Relaxed structures: amorphous Zn55Ga36Ge9 oxide

A learned potential made each cell by melting and quenching, and DFT then relaxed it at 0 K.

A cell of the glass, with its volume free (Ga16Ge4O56Zn24), relaxed in r2SCAN+rVV10:
100
Lattice="10.9014 0 0 0 10.9014 0 0 0 10.9014" pbc="T T T"
Ga 3.982 10.204 0.129
O 4.839 3.932 0.285
Zn 1.773 5.838 0.287
Zn 0.634 10.152 0.578
Zn 9.782 4.226 0.798
O 9.406 0.7 0.938
Ga 1.341 2.656 0.883
O 7.928 4.385 0.887
O 5.225 9.066 0.868
O 10.738 5.9 1.034
O 10.252 8.725 1.049
Zn 8.562 9.799 1.09
O 2.289 4.15 1.437
Ga 5.14 7.321 1.405
O 3.316 6.612 1.545
O 1.071 0.952 1.623
O 3.867 0.305 1.708
Ga 4.064 4.683 1.899
O 10.814 3.213 2.285
O 5.644 5.718 2.3
Ga 7.481 5.342 2.367
O 8.303 6.982 2.504
Ga 10.044 1.536 2.551
Zn 10.235 7.165 2.635
Zn 5.345 10.126 2.57
O 7.549 10.027 2.706
Ga 2.374 0.265 2.758
Zn 2.357 7.539 3.01
O 1.561 9.452 2.997
O 8.334 1.989 3.111
O 5.331 8.274 3.306
Zn 0.61 4.495 3.475
O 4.333 3.861 3.573
O 0.887 6.372 3.579
Zn 7.363 8.234 3.606
Ge 7.522 0.609 3.729
O 5.747 0.769 3.749
O 10.474 0.385 3.89
O 7.489 4.559 4.033
Zn 4.4 2.039 4.107
O 10.015 8.446 4.212
O 2.704 1.185 4.298
Ge 0.275 9.762 4.268
Ga 5.722 4.595 4.585
O 2.801 7.711 4.952
Ga 4.647 7.777 4.953
O 10.831 4.397 5.285
O 7.873 0.215 5.381
Zn 8.873 4.444 5.383
O 5.483 6.219 5.381
O 7.553 8.329 5.519
Zn 1.203 6.565 5.568
Ga 9.247 7.672 5.813
O 1.049 10.03 5.795
O 5.703 3.236 5.948
Zn 1.743 0.997 5.964
O 4.78 9.196 6.165
Zn 7.188 1.807 6.279
Zn 6.651 9.869 6.328
Zn 2.719 9.24 6.408
O 8.495 6.066 6.544
O 8.627 2.946 6.556
O 1.993 5.273 6.835
O 10.801 7.467 6.765
Zn 6.662 6.707 6.895
Ga 0.637 3.964 6.96
O 1.176 2.266 7.248
O 2.806 0.082 7.535
O 6.318 0.594 7.517
Ga 5.635 3.956 7.659
O 5.013 5.649 7.929
Zn 4.459 0.885 8.001
Ga 3.205 5.953 8.018
O 3.13 7.851 8.015
Zn 9.954 6.301 8.098
O 6.575 8.242 8.116
Zn 4.779 8.908 8.243
Ga 8.737 3.378 8.303
O 10.29 4.402 8.314
O 4.451 2.812 8.553
Zn 1.637 1.113 8.763
O 7.118 4.146 8.765
Zn 7.016 0.083 9.219
O 8.521 1.706 9.251
Zn 1.879 8.465 9.299
O 4.902 10.506 9.473
O 2.768 4.99 9.605
O 8.852 6.967 9.616
O 0.176 0.197 9.684
O 0.812 7.003 9.735
Ga 7.251 7.923 9.803
Ge 3.632 3.481 9.976
Ge 9.887 1.337 10.267
O 2.521 2.155 10.327
O 7.796 9.636 10.266
Zn 6.568 4.878 10.486
O 10.729 2.868 10.606
O 2.304 9.569 10.725
O 6.171 6.776 10.77
Ga 10.219 7.279 10.773

A cell of the glass, with its volume free (Ga16Ge4O57Zn25), relaxed in r2SCAN+rVV10:
102
Lattice="10.7404 0 0 0 10.7404 0 0 0 10.7404" pbc="T T T"
O 6.011 2.94 0.005
Ga 3.6 6.858 0.002
O 3.692 8.819 0.036
Ga 8.893 0.169 0.402
Zn 7.184 6.921 0.419
O 3.285 4.423 0.709
O 10.186 1.533 0.835
O 7.621 4.945 0.776
Zn 5.147 4.594 0.863
O 5.339 6.557 0.916
O 4.34 1.174 1.258
O 10.163 9.826 1.323
Zn 2.085 3.149 1.418
O 7.503 0.445 1.535
O 10.572 6.801 1.513
Zn 9.705 4.667 1.626
O 2.902 7.074 1.729
O 7.896 8.195 1.664
Zn 3.463 10.05 1.713
Ge 0.414 0.507 2.13
Ga 9.606 8.284 2.239
O 0.828 4.536 2.377
Ga 1.476 6.245 2.434
Zn 4.697 7.444 2.522
O 1.712 10.032 2.489
Zn 7.106 4.338 2.563
Zn 6.906 9.591 2.585
O 1.432 1.903 2.651
Zn 8.381 1.692 2.8
O 5.318 3.677 2.781
O 4.962 9.358 2.754
Ga 5.164 1.81 2.886
O 8.886 3.591 3.076
O 9.906 0.605 3.479
O 7.576 5.815 3.677
O 6.732 1.342 3.831
Zn 0.797 3.376 3.943
O 10.149 8.256 4.001
Zn 1.381 8.891 4.024
O 4.01 1.155 4.114
O 1.799 6.867 4.133
O 5.031 6.517 4.238
Zn 4.505 4.567 4.318
O 7.108 8.591 4.489
Zn 4.67 10.109 4.559
O 2.723 3.873 4.739
Ga 8.669 4.682 4.84
Ge 6.772 6.901 4.914
O 3.064 9.174 5.106
Zn 2.665 1.877 5.162
Zn 3.491 7.322 5.223
Ga 10.275 0.653 5.284
O 0.741 2.018 5.448
O 10.458 4.471 5.397
O 7.572 3.395 5.605
Zn 0.963 5.952 5.588
Ga 7.027 1.46 5.672
Ga 9.936 8.354 5.856
O 0.408 9.872 5.859
O 8.13 6.182 5.988
O 5.782 10.674 6.075
O 8.709 0.851 6.237
O 4.999 4.607 6.333
Zn 6.908 9.218 6.418
Zn 3.079 4.383 6.59
O 5.974 7.398 6.64
Zn 2.205 10.021 6.631
O 2.811 6.367 6.762
O 0.167 7.149 6.8
Zn 0.232 3.294 6.89
O 2.861 1.087 7.089
Ga 6.479 3.815 7.053
O 8.643 8.806 7.094
Zn 4.769 0.961 7.447
O 6.361 2.025 7.419
Zn 4.667 6.363 7.599
Zn 7.586 6.55 7.796
O 1.907 3.814 7.918
Zn 1.567 7.373 8.14
O 2.913 8.911 8.089
Zn 8.872 1.161 8.151
O 0.036 1.972 8.312
O 7.118 4.757 8.472
Ga 2.003 1.883 8.704
Ga 9.064 8.674 8.929
O 3.792 2.648 9.224
O 4.228 5.726 9.315
O 4.864 0.197 9.358
O 7.778 7.463 9.427
O 10.658 7.945 9.417
O 8.758 10.415 9.402
Ge 3.31 9.901 9.478
Ga 2.73 4.433 9.619
O 8.586 2.429 9.659
O 2.108 0.35 9.838
O 1.839 6.213 9.854
Ga 7.524 3.853 10.017
Ga 10.387 2.816 10.071
O 1.469 3.001 10.292
Ge 4.781 1.74 10.361
O 10.015 4.71 10.39
Ga 0.059 6.409 10.385

A cell of the glass, with its volume free (Ga16Ge4O56Zn24), relaxed in r2SCAN+rVV10:
100
Lattice="10.5558 0 0 0 10.5558 0 0 0 10.5558" pbc="T T T"
Ga 6.536 6.071 0.214
Zn 5.819 9.123 0.3
Ga 3.813 3.887 0.396
O 3.602 9.747 0.377
Ga 2.927 1.101 0.522
O 7.985 5.013 0.732
Zn 10.513 0.537 0.846
Zn 1.272 6.317 0.833
Zn 9.035 8.146 0.848
O 7.338 2.238 0.966
O 5.458 4.586 1.037
O 3 5.477 1.025
O 5.654 7.422 1.238
Ga 0.749 3.504 1.335
Ge 7.49 0.529 1.497
O 2.53 2.853 1.473
O 8.985 10.033 1.677
O 1.74 0.192 1.83
Ga 2.632 9.069 1.897
O 5.957 10.291 2.001
O 10.293 2.117 2.059
Ga 6.587 3.546 2.124
O 0.318 5.106 2.141
O 1.405 7.765 2.151
Zn 4.297 6.139 2.251
Zn 8.997 5.54 2.367
O 8.581 7.43 2.59
Zn 6.657 7.564 3.024
O 5.165 3.033 3.245
O 8.121 3.883 3.169
O 7.57 1.126 3.302
Zn 3.294 3.497 3.311
O 3.771 9.001 3.344
Ga 9.097 2.179 3.547
Zn 1.227 0.86 3.612
Zn 9.025 9.366 3.571
Zn 1.088 6.47 3.701
O 5.402 6.309 3.763
Ga 6.027 0.072 3.855
O 2.438 5.079 4.128
O 6.993 9.091 4.308
O 9.99 0.524 4.361
O 2.047 2.419 4.44
Zn 0.799 3.925 4.91
O 10.097 5.59 4.852
Ge 3.049 9.017 4.946
Zn 8.377 4.699 4.999
O 5.046 0.89 5.147
Zn 5.566 2.91 5.137
O 1.635 7.938 5.126
O 9.665 2.905 5.193
O 2.226 10.536 5.195
O 9.25 8.458 5.269
Zn 5.181 6.74 5.573
O 6.896 4.022 5.897
Ga 2.835 1.579 6.011
Zn 2.932 4.876 5.996
O 4.361 8.811 6.07
Ge 7.684 8.756 6.091
Ga 10.023 1.31 6.197
Ga 0.257 8.58 6.216
O 3.913 3.157 6.351
O 6.808 7.263 6.42
O 7.036 10.343 6.661
Zn 10.283 5.497 6.826
Ga 5.19 10.347 6.84
O 1.265 4.387 6.923
O 3.91 6.194 6.865
O 10.481 10.188 7.033
O 1.211 1.705 7.191
Zn 7.684 3.1 7.326
O 0.125 7.285 7.524
O 3.88 0.905 7.6
O 8.918 1.717 7.668
O 8.349 8.64 7.877
Ga 4.37 2.671 8.157
O 8.881 5.348 8.203
Zn 6.444 7.656 8.327
O 6.158 2.716 8.407
O 1.994 9.455 8.39
Ge 0.935 0.34 8.468
Zn 1.356 3.328 8.548
Ga 3.978 5.874 8.636
Zn 8.404 10.532 8.555
O 5.298 9.242 8.651
Ga 9.088 7.153 8.759
Zn 1.245 7.694 8.995
O 3.393 4.096 9.055
O 5.72 6.023 9.111
Ga 3.586 9.028 9.176
O 3.042 7.255 9.456
O 10.169 10.491 9.627
O 1.751 1.444 9.68
Zn 9.171 4.536 9.919
Zn 6.273 1.713 9.964
O 0.371 3.884 10.12
O 7.706 7.509 10.074
O 10.393 7.217 10.252
O 7.174 10.536 10.271
O 4.39 2.067 10.417

A cell of the glass, with its volume free (Ga16Ge4O57Zn25), relaxed in r2SCAN+rVV10:
102
Lattice="10.7834 0 0 0 10.7834 0 0 0 10.7834" pbc="T T T"
Zn 5.742 10.262 0.008
O 2.134 4.66 0.146
O 10.326 10.594 0.071
O 3.684 2.552 0.329
O 6.767 3.49 0.304
Zn 8.63 2.854 0.37
Ga 8.609 10.445 0.818
O 4.853 5.513 0.939
Zn 0.717 3.621 1.141
Zn 4.583 7.553 1.087
Zn 1.07 10.568 1.224
Ge 6.288 4.686 1.532
O 2.642 7.075 1.489
O 8.368 1.343 1.687
O 9.714 3.732 1.72
O 5.732 0.241 1.823
Ga 3.141 5.32 1.796
O 1.018 1.65 1.909
O 7.591 5.67 2.107
Zn 2.778 2.364 2.195
O 2.727 10.17 2.207
O 8.309 9.378 2.271
Zn 10.023 1.814 2.616
Zn 1.168 7.42 2.581
O 2.03 4.15 2.741
Zn 6.755 1.74 2.774
O 5.784 3.533 2.791
O 5.506 7.841 2.751
Ga 4.288 0.041 2.887
Zn 9.405 5.248 2.867
O 0.286 9.525 2.868
O 10.214 6.968 3.081
Zn 6.644 9.514 3.367
Ga 9.496 8.651 3.496
O 3.874 1.709 3.618
Zn 6.961 6.771 3.555
O 3.949 5.681 3.679
Ga 1.833 9.795 3.822
Ga 4.116 7.592 4.025
O 2.247 8.021 4.269
O 4.612 9.617 4.258
O 6.931 0.501 4.351
O 9.932 1.523 4.5
Ga 5.351 4.333 4.519
O 7.901 8.15 4.496
Zn 2.372 4.715 4.639
O 9.556 4.589 4.738
O 6.369 5.777 5.053
O 2.155 0.069 5.332
Zn 8.661 0.341 5.264
Ga 3.186 1.971 5.321
Ga 10.451 3.048 5.282
O 6.69 3.146 5.256
O 9.749 9.52 5.42
O 1.55 2.87 5.465
O 3.951 3.79 5.686
Zn 7.832 4.796 5.846
Ga 6.336 1.491 5.857
O 4.109 7.654 5.949
O 1.517 5.798 5.991
Zn 3.863 9.955 5.979
O 4.573 1.082 6.328
Ga 8.547 8.28 6.287
Zn 10.471 5.531 6.412
Zn 0.478 10.427 6.366
Ga 2.316 7.343 6.507
O 8.959 6.585 6.893
O 7.758 0.961 7.005
O 1.099 8.649 7.046
O 10.258 3.551 7.079
O 6.985 8.848 7.18
Ga 5.423 7.917 7.265
Zn 1.235 2.637 7.5
Zn 3.947 4.666 7.473
O 7.595 4.226 7.709
O 0.193 0.897 7.755
Zn 8.653 2.62 7.829
O 5.388 6.151 7.777
O 4.26 9.465 7.858
Zn 4.295 0.686 8.277
O 9.434 8.979 8.303
O 2.262 4.267 8.395
O 2.821 7.071 8.4
Zn 7.76 10.357 8.45
O 2.831 1.832 8.553
Ge 6.499 5.123 8.725
Ge 0.333 8.569 8.682
Zn 8.848 6.908 8.9
O 5.149 3.954 8.987
O 0.032 6.913 9.274
Ga 3.219 8.673 9.254
Zn 1.666 5.869 9.447
O 5.695 0.991 9.511
Ga 10.571 1.094 9.534
O 8.887 1.869 9.562
O 1.559 9.387 9.678
Ge 2.488 3.102 9.819
O 7.398 6.12 9.82
O 0.798 2.572 10.115
Ga 5.359 2.599 10.248
O 7.539 9.85 10.261
O 4.509 8.815 10.509

A cell of the glass, with its volume free (Ga16Ge4O56Zn24), relaxed in r2SCAN+rVV10:
100
Lattice="10.7104 0 0 0 10.7104 0 0 0 10.7104" pbc="T T T"
O 6.206 2.909 0.001
Ga 7.861 3.816 0.029
Ga 1.79 4.932 0.311
O 8.076 0.434 0.635
Zn 9.833 1.302 0.701
Ga 4.624 3.616 0.698
O 0.575 8.635 0.661
Zn 2.128 2.152 0.803
Zn 2.074 9.882 0.939
O 2.394 6.364 1.305
Zn 8.587 7.329 1.267
O 0.918 0.775 1.356
O 3.904 2.224 1.662
O 1.111 3.795 1.691
O 10.035 6.076 1.673
Ga 0.791 7.166 1.68
O 5.825 9.498 1.674
O 8.034 4.29 1.817
O 5.024 5.04 1.765
Ge 7.399 10.317 1.985
Ga 9.93 4.221 2.271
O 7.123 6.859 2.368
O 9.61 2.328 2.597
O 8.52 9.077 2.578
Ga 6.617 5.13 2.712
Zn 3.671 6.047 2.725
O 2.808 9.743 2.73
Zn 5.187 1.857 3.005
O 6.866 0.725 3.217
Zn 0.394 1.197 3.193
Zn 4.696 9.676 3.356
O 0.763 7.686 3.491
Zn 8.027 2.265 3.627
Zn 1.67 3.769 3.629
O 6.367 3.372 3.749
Zn 10.025 8.98 3.799
O 3.869 7.64 3.897
Zn 7.495 7.801 3.967
O 10.402 4.538 4.131
Ga 2.275 8.619 4.055
O 2.943 5.016 4.212
O 4.26 0.734 4.316
O 6.116 5.847 4.544
O 10.436 10.631 4.524
O 1.188 2.237 4.689
Zn 10.678 6.288 4.822
O 6.084 8.773 4.967
O 9.146 7.63 5.092
Ga 5.769 4.237 5.319
Ga 5.067 7.249 5.251
O 8.528 2.013 5.612
Zn 1.473 0.54 5.695
O 1.934 9.316 5.703
Ge 4.312 1.553 5.844
Zn 10.477 3.172 5.767
O 4.296 3.302 5.827
Zn 9.294 0.218 6.034
Ga 2.843 5.293 6.026
O 1.346 6.548 6.167
O 5.966 1.117 6.458
O 4.357 6.29 6.632
Zn 6.182 9.78 6.723
O 6.874 3.926 6.779
O 3.022 1.046 6.881
Ge 7.324 2.226 6.88
Ga 8.85 8.095 6.872
O 0.015 1.151 7.036
O 8.119 9.805 7.095
Ga 1.517 8.312 7.198
O 9.928 4.185 7.315
O 2.202 4.227 7.364
O 7.606 6.922 7.541
O 4.53 9.292 7.541
Zn 8.286 5.054 7.657
O 10.431 8.156 7.81
Zn 1.201 5.768 8.115
Zn 4.206 7.459 8.307
O 1.723 10.051 8.396
O 7.61 1.815 8.535
Zn 2.991 2.929 8.477
O 2.331 7.355 8.539
Ga 3.564 10.553 8.521
Ge 0.568 0.655 8.617
O 4.294 1.564 9.002
Zn 10.523 3.549 9.052
O 1.295 2.07 9.4
Ga 7.225 6.999 9.391
Ga 6.039 1.473 9.543
Zn 8.169 10.207 9.478
O 7.662 5.215 9.57
O 6.254 10.348 9.563
O 10.041 10.631 9.605
Zn 10.459 8.544 9.702
O 0.505 5.242 9.793
O 5.51 7.535 9.801
O 8.44 8.167 10.191
O 3.17 3.91 10.312
O 3.558 9.865 10.357
O 9.431 2.959 10.491
Ga 5.23 9.193 10.624

A cell of the glass, with its volume free (Ga16Ge4O56Zn24), relaxed in r2SCAN+rVV10:
100
Lattice="10.6683 0 0 0 10.6683 0 0 0 10.6683" pbc="T T T"
Ga 2.511 4.041 0.11
O 5.958 9.669 0.113
Zn 2.354 1.014 0.325
O 10.18 4.559 0.345
Ge 5.601 4.804 0.344
Zn 5.662 0.961 0.398
Ga 0.323 6.196 0.43
O 7.165 4.001 0.514
O 2.174 5.808 0.557
O 1.637 9.6 0.574
O 9.156 9.762 0.811
Ga 10.142 0.528 1.339
O 2.149 2.83 1.456
Ga 5.935 8.518 1.516
O 7.462 7.424 1.643
O 4.248 7.765 1.552
O 9.25 2.089 1.793
Zn 0.137 3.32 1.767
O 10.455 7.239 1.827
O 3.467 0.267 2.1
O 5.701 1.908 2.074
O 5.31 5.233 2.053
Ga 9.024 8.402 2.085
Ga 7.497 2.61 2.307
Ge 2.17 9.769 2.25
Zn 3.746 2.198 2.513
O 0.782 0.2 2.717
Zn 7.297 5.868 2.801
Ga 4.132 6.487 2.862
O 7.817 4.146 3.244
O 0.386 4.622 3.186
O 6.03 9.28 3.176
Zn 0.95 6.622 3.281
O 2.322 8.419 3.303
Zn 5.897 0.435 3.634
O 9.025 9.398 3.615
O 2.742 5.698 3.778
O 7.493 1.52 3.937
Zn 9.542 4.011 4.137
O 2.943 2.415 4.317
Zn 1.306 1.223 4.371
Zn 1.802 4.039 4.4
O 5.02 6.913 4.448
Zn 9.085 0.537 4.451
O 7.944 6.977 4.453
Ga 6.426 8.091 4.555
O 10.308 2.123 4.681
O 0.192 7.584 4.774
Zn 1.777 8.763 5.146
Ga 9.207 8.42 5.257
O 5.001 0.441 5.389
Zn 7.251 2.855 5.365
Zn 3.571 6.126 5.525
Ga 4.177 2.054 5.736
O 5.443 3.465 5.679
O 7.201 9.167 5.808
O 1.754 10.584 5.819
O 8.671 4.19 5.858
O 9.722 10.126 6.034
O 1.009 4.496 6.164
Zn 8.076 5.945 6.189
Zn 0.584 6.369 6.291
O 2.332 7.41 6.408
Zn 9.855 2.84 6.536
Ga 5.989 10.163 6.742
O 8.085 1.711 6.843
O 9.513 7.172 6.862
Ge 0.412 10.66 6.989
O 6.406 6.151 7.056
Ga 5.519 4.575 7.196
O 3.338 2.391 7.301
O 3.813 5.354 7.35
Zn 2.3 4.004 7.491
O 0.341 1.659 7.576
Zn 3.765 7.456 7.666
O 5.175 8.775 7.762
O 5.922 0.773 8.062
Ge 7.353 1.961 8.416
O 0.427 9.636 8.378
O 6.213 3.395 8.507
Zn 6.579 7.245 8.67
Ga 9.311 7.51 8.665
Zn 4.504 2.232 8.786
O 7.934 8.686 8.775
O 9.041 3.078 8.919
Ga 0.103 2.449 9.261
O 1.55 3.623 9.261
O 8.298 6.078 9.294
O 3.11 8.292 9.326
Zn 4.563 9.778 9.316
O 0.256 7.282 9.594
Ga 1.371 8.777 9.634
O 3.964 0.841 10.01
O 5.382 6.239 9.994
O 7.446 1.277 10.079
Ga 8.577 4.479 10.054
Zn 7.838 10.032 10.055
O 4.311 3.703 10.467
O 0.456 1.278 10.601
Zn 3.632 6.96 10.59
